Relaxed surfaces of YAgHgPd4 (I-4m2)

Miller indices refer to the conventional cell with roughly a = 6.8 Å, c = 5.4 Å. A slab's termination, or an adsorbate's site, needn't be the most stable one. Unless it was free, the lattice is the bulk crystal's, which may come from another functional.

A (112) slab (4 Ag, 4 Hg, 16 Pd and 4 Y atoms), relaxed in RPBE with the first 12 atoms held:
28
Lattice="5.6375 0 0 0 9.8042 0 0 0 24.5068" pbc="T T F"
Y 0 0 11.043
Hg 2.819 2.451 11.043
Pd 0 2.934 11.043
Pd 0 6.87 11.043
Ag 2.819 7.353 11.043
Pd 1.712 4.902 12.015
Pd 2.551 0 12.492
Pd 4.263 1.968 13.464
Ag 1.444 2.451 13.464
Y 4.263 4.902 13.464
Hg 1.444 7.353 13.464
Pd 4.263 7.836 13.464
Pd 5.44 9.799 8.312
Hg 4.204 7.278 8.399
Ag 4.234 2.519 8.479
Pd 1.388 2.165 8.649
Pd 1.39 7.628 8.657
Y 1.159 4.892 9.107
Pd 2.919 0.001 9.522
Pd 3.907 4.912 10.013
Pd 0.356 0.01 14.493
Pd 1.344 4.903 14.985
Y 3.104 9.794 15.4
Pd 2.872 2.726 15.85
Pd 2.874 7.067 15.857
Ag 0.029 7.421 16.028
Hg 0.059 2.376 16.108
Pd 4.46 4.897 16.195

A (112) slab (4 Ag, 4 Hg, 16 Pd and 4 Y atoms), relaxed in RPBE with the first 14 atoms held:
28
Lattice="5.6375 0 0 0 9.8042 0 0 0 24.5068" pbc="T T F"
Hg 4.204 7.278 7.149
Pd 5.44 9.799 7.062
Ag 4.234 2.519 7.229
Pd 1.388 2.165 7.399
Pd 1.39 7.628 7.407
Y 1.159 4.892 7.857
Pd 2.919 0.001 8.272
Pd 3.907 4.912 8.763
Y 0 0 9.793
Hg 2.819 2.451 9.793
Pd 0 2.934 9.793
Pd 0 6.87 9.793
Ag 2.819 7.353 9.793
Pd 1.712 4.902 10.765
Pd 2.59 9.803 11.187
Y 4.439 4.902 12.08
Pd 4.323 1.963 12.189
Pd 4.331 7.854 12.192
Ag 1.449 2.479 12.264
Hg 1.454 7.327 12.261
Pd 0.412 0.014 13.247
Pd 1.446 4.907 13.799
Y 3.163 9.8 14.122
Pd 2.931 2.694 14.609
Pd 2.931 7.113 14.617
Pd 4.481 4.904 14.802
Ag 0.079 7.431 14.811
Hg 0.108 2.382 14.887

A (112) slab with O added as an adsorbate (8 Ag, 8 Hg, 1 O, 32 Pd and 8 Y atoms), relaxed in RPBE with the first 28 atoms held:
57
Lattice="-11.275 0 0 -5.6375 -9.8042 0 0 0 24.5068" pbc="T T F"
Hg -12.708 -2.526 7.149
Hg -7.071 -2.526 7.149
Pd -5.835 -0.005 7.062
Pd -0.197 -0.005 7.062
Ag -12.679 -7.286 7.229
Ag -7.041 -7.286 7.229
Pd -15.524 -7.64 7.399
Pd -9.887 -7.64 7.399
Pd -9.885 -2.176 7.407
Pd -4.247 -2.176 7.407
Y -10.116 -4.912 7.857
Y -4.479 -4.912 7.857
Pd -13.993 -9.803 8.272
Pd -8.356 -9.803 8.272
Pd -13.006 -4.892 8.763
Pd -7.368 -4.892 8.763
Hg -14.094 -7.353 9.793
Hg -8.456 -7.353 9.793
Pd -11.275 -6.87 9.793
Pd -5.638 -6.87 9.793
Pd -11.275 -2.934 9.793
Pd -5.638 -2.934 9.793
Ag -8.456 -2.451 9.793
Ag -2.819 -2.451 9.793
Y -5.638 0 9.793
Y 0 0 9.793
Pd -9.563 -4.902 10.765
Pd -3.926 -4.902 10.765
Pd -8.707 -9.795 11.192
Pd -8.648 -0.007 11.173
Y -12.513 -4.863 12.08
Pd -6.916 -1.982 12.15
Pd -12.588 -7.83 12.184
Pd -6.949 -7.827 12.175
Ag -15.455 -7.331 12.239
Y -6.871 -4.915 12.245
Pd -1.32 -1.889 12.161
Ag -9.82 -7.326 12.259
Hg -9.851 -2.466 12.258
Hg -4.151 -2.504 12.297
Pd -16.455 -9.766 13.161
Pd -10.867 -9.79 13.187
Pd -10.018 -4.883 13.725
Pd -4.088 -4.971 13.792
Y -8.086 -0.143 14.099
Y -8.066 -9.734 14.346
Pd -8.306 -6.875 14.544
Pd -14.002 -7.276 14.61
Pd -8.324 -2.874 14.555
Pd -2.8 -2.814 14.712
Pd -12.552 -5.018 14.814
Ag -11.202 -2.397 14.83
Ag -5.59 -2.311 14.81
Hg -5.534 -7.462 14.87
Hg -11.142 -7.441 14.871
Pd -6.55 -4.879 14.999
O -1.761 -1.274 15.714

A (112) slab with O added as an adsorbate (8 Ag, 8 Hg, 1 O, 32 Pd and 8 Y atoms), relaxed in RPBE with the first 28 atoms held:
57
Lattice="-11.275 0 0 -5.6375 -9.8042 0 0 0 24.5068" pbc="T T F"
Hg -12.708 -2.526 7.149
Hg -7.071 -2.526 7.149
Pd -5.835 -0.005 7.062
Pd -0.197 -0.005 7.062
Ag -12.679 -7.286 7.229
Ag -7.041 -7.286 7.229
Pd -15.524 -7.64 7.399
Pd -9.887 -7.64 7.399
Pd -9.885 -2.176 7.407
Pd -4.247 -2.176 7.407
Y -10.116 -4.912 7.857
Y -4.479 -4.912 7.857
Pd -13.993 -9.803 8.272
Pd -8.356 -9.803 8.272
Pd -13.006 -4.892 8.763
Pd -7.368 -4.892 8.763
Hg -14.094 -7.353 9.793
Hg -8.456 -7.353 9.793
Pd -11.275 -6.87 9.793
Pd -5.638 -6.87 9.793
Pd -11.275 -2.934 9.793
Pd -5.638 -2.934 9.793
Ag -8.456 -2.451 9.793
Ag -2.819 -2.451 9.793
Y -5.638 0 9.793
Y 0 0 9.793
Pd -9.563 -4.902 10.765
Pd -3.926 -4.902 10.765
Pd -8.712 -0.001 11.205
Pd -3.008 -0.002 11.168
Y -12.506 -4.935 12.04
Pd -12.615 -7.873 12.197
Pd -6.931 -7.816 12.159
Y -6.859 -4.892 12.235
Hg -4.184 -2.472 12.24
Pd -6.956 -1.971 12.174
Pd -1.313 -1.97 12.199
Ag -15.447 -7.295 12.3
Ag -9.846 -7.344 12.25
Hg -9.822 -2.475 12.261
Pd -5.211 -0.005 13.142
Pd -16.512 -9.796 13.206
Pd -10.038 -4.929 13.724
Pd -4.097 -4.846 13.797
Y -8.122 -9.694 14.086
Y -8.068 -0.088 14.373
Pd -8.308 -2.957 14.537
Pd -8.355 -6.956 14.579
Pd -2.726 -2.553 14.622
Pd -14.146 -7.039 14.746
Pd -12.583 -4.846 14.766
Ag -11.187 -2.387 14.805
Ag -5.568 -2.352 14.779
Hg -5.602 -7.517 14.909
Hg -11.156 -7.383 14.895
Pd -6.557 -4.938 14.993
O -13.066 -8.575 15.781

A (112) slab (8 Ag, 8 Hg, 32 Pd and 8 Y atoms), relaxed in RPBE with the first 28 atoms held:
56
Lattice="-11.275 0 0 -5.6375 -9.8042 0 0 0 24.5068" pbc="T T F"
Hg -12.708 -2.526 7.149
Hg -7.071 -2.526 7.149
Pd -5.835 -0.005 7.062
Pd -0.197 -0.005 7.062
Ag -12.679 -7.286 7.229
Ag -7.041 -7.286 7.229
Pd -15.524 -7.64 7.399
Pd -9.887 -7.64 7.399
Pd -9.885 -2.176 7.407
Pd -4.247 -2.176 7.407
Y -10.116 -4.912 7.857
Y -4.479 -4.912 7.857
Pd -13.993 -9.803 8.272
Pd -8.356 -9.803 8.272
Pd -13.006 -4.892 8.763
Pd -7.368 -4.892 8.763
Hg -14.094 -7.353 9.793
Hg -8.456 -7.353 9.793
Pd -11.275 -6.87 9.793
Pd -5.638 -6.87 9.793
Pd -11.275 -2.934 9.793
Pd -5.638 -2.934 9.793
Ag -8.456 -2.451 9.793
Ag -2.819 -2.451 9.793
Y -5.638 0 9.793
Y 0 0 9.793
Pd -9.563 -4.902 10.765
Pd -3.926 -4.902 10.765
Pd -8.68 -0.001 11.182
Pd -3.042 -0.001 11.186
Y -12.478 -4.908 12.109
Y -6.836 -4.902 12.074
Pd -12.582 -7.841 12.179
Pd -6.947 -7.838 12.182
Pd -1.306 -1.96 12.184
Pd -6.943 -1.95 12.188
Ag -15.458 -7.324 12.261
Ag -9.821 -7.32 12.265
Hg -9.82 -2.481 12.26
Hg -4.185 -2.478 12.259
Pd -16.501 -9.789 13.222
Pd -10.86 -9.788 13.237
Pd -9.804 -4.894 13.809
Pd -4.199 -4.897 13.795
Y -13.752 -9.797 14.114
Y -2.471 -0.016 14.114
Pd -13.975 -7.101 14.602
Pd -8.342 -7.128 14.608
Pd -8.349 -2.665 14.626
Pd -2.708 -2.698 14.62
Pd -12.42 -4.896 14.831
Pd -6.824 -4.894 14.789
Ag -11.198 -2.371 14.807
Ag -5.563 -2.38 14.806
Hg -11.167 -7.416 14.884
Hg -5.531 -7.406 14.878
